Relaxed structures: In0.6875Ga0.3125P/In0.3125Al0.625Ga0.0625As0.9375P0.0625 on InP(001)

Each layer is strained to the substrate's lattice, and an alloy is one quasirandom cell.

Bulk In0.3125Al0.625Ga0.0625As0.9375P0.0625, strained in its (001) plane (In0.3125Al0.625Ga0.0625As0.9375P0.0625), relaxed in r2SCAN+rVV10:
{"group": "Pm", "cell": {"a": 8.323, "b": 8.323, "c": 11.329, "beta": 90.0}, "sites": [["Al", "1a", 0.5019, 0, 0.5703], ["Al", "1b", 0.0029, 0.5, 0.567], ["Al", "1b", 0.4965, 0.5, 0.5672], ["Al", "1b", 0.4965, 0.5, 0.0569], ["Al", "2c", 0.2515, 0.2513, 0.8106], ["Al", "2c", 0.2521, 0.2511, 0.3157], ["Al", "2c", 0.7474, 0.246, 0.807], ["As", "1a", 0.2388, 0, 0.195], ["As", "1a", 0.2635, 0, 0.697], ["As", "1a", 0.7621, 0, 0.1797], ["As", "1b", 0.2481, 0.5, 0.6901], ["As", "1b", 0.2635, 0.5, 0.1928], ["As", "1b", 0.7375, 0.5, 0.1772], ["As", "1b", 0.7511, 0.5, 0.6861], ["As", "2c", 0.0001, 0.2377, 0.9262], ["As", "2c", 0.0112, 0.2621, 0.4408], ["As", "2c", 0.4889, 0.2477, 0.4485], ["As", "2c", 0.4993, 0.262, 0.9286], ["Ga", "1a", 0.0048, 0, 0.0575], ["In", "1a", 0.4955, 0, 0.0581], ["In", "1a", 0.9988, 0, 0.5701], ["In", "1b", 0.0044, 0.5, 0.0565], ["In", "2c", 0.7479, 0.2518, 0.3152], ["P", "1a", 0.737, 0, 0.6929]]}

A superlattice of the two layers (13 Al, 23 As, 8 Ga, 27 In and 25 P atoms), relaxed in r2SCAN:
96
Lattice="8.3226 0 0 0 8.3226 0 0 0 33.794" pbc="T T T"
Ga 4.11 0.005 0.684
In 0.042 4.156 0.652
In 4.117 4.156 0.671
In 0.031 0.006 0.753
P 6.104 0.015 2.023
P 6.244 4.147 2.044
P 2.205 0.006 2.125
P 2.076 4.157 2.153
In 6.194 2.09 3.536
In 6.196 6.234 3.48
In 2.122 2.088 3.599
In 2.124 6.237 3.583
P 8.287 6.252 4.917
P 8.304 2.074 4.969
P 4.2 6.135 5.045
P 4.176 2.193 5.096
Ga 4.189 4.189 6.422
In 8.292 4.186 6.403
In 4.19 8.304 6.398
In 8.289 8.301 6.394
P 2.191 4.265 7.734
P 6.129 4.164 7.826
P 2.078 8.221 7.787
P 6.239 0.001 7.88
In 2.117 2.087 9.094
Ga 6.2 2.08 9.104
Ga 2.121 6.243 9.085
Ga 6.207 6.245 9.094
P 8.321 6.211 10.274
P 8.214 2.11 10.357
P 4.17 6.338 10.402
P 4.266 1.98 10.485
In 8.296 8.299 11.73
In 4.196 4.182 11.79
In 8.288 4.185 11.808
Ga 4.198 8.3 11.798
P 2.162 8.32 13.076
P 2.093 4.16 13.187
P 6.172 8.297 13.168
P 6.229 4.179 13.288
In 2.099 2.053 14.588
In 2.099 6.266 14.592
In 6.231 2.049 14.669
In 6.232 6.268 14.712
P 4.128 1.976 16.108
P 0.04 2.158 16.086
P 0.049 6.163 16.102
P 4.118 6.343 16.125
Al 4.108 0.002 17.424
Ga 0.06 4.157 17.416
In 0.071 0.003 17.473
In 4.113 4.157 17.457
As 6.131 0 18.76
As 6.354 4.159 18.786
As 2.213 0.002 18.996
As 1.983 4.157 18.995
In 6.224 2.064 20.315
Al 2.102 6.246 20.347
In 6.225 6.257 20.312
Al 2.102 2.075 20.352
As 0.088 1.979 21.738
As 0.088 6.343 21.736
As 4.079 2.101 21.828
As 4.078 6.22 21.826
Al 4.185 4.161 23.19
In 8.312 4.161 23.184
Al 0.023 8.322 23.154
Al 4.138 8.322 23.154
As 2.067 0 24.529
As 6.254 -0.001 24.489
As 2.196 4.161 24.604
P 6.135 4.161 24.564
Al 6.221 2.116 25.838
Al 6.221 6.205 25.838
Al 2.095 2.072 25.879
Al 2.095 6.25 25.878
As 4.159 1.978 27.2
As 0.001 2.193 27.17
As 0 6.129 27.168
As 4.159 6.343 27.198
In 4.127 4.162 28.648
In 0.028 8.322 28.608
Al 4.138 8.321 28.642
Ga 0.04 4.162 28.663
As 6.332 4.163 30.035
As 6.15 8.321 29.987
As 2.172 8.32 30.133
As 2.004 4.164 30.199
Al 2.091 2.05 31.523
Al 2.091 6.273 31.533
In 6.222 2.057 31.553
In 6.223 6.266 31.557
As 0.106 2.042 32.936
As 0.104 6.28 32.948
As 4.046 1.989 33.008
As 4.049 6.333 33.019
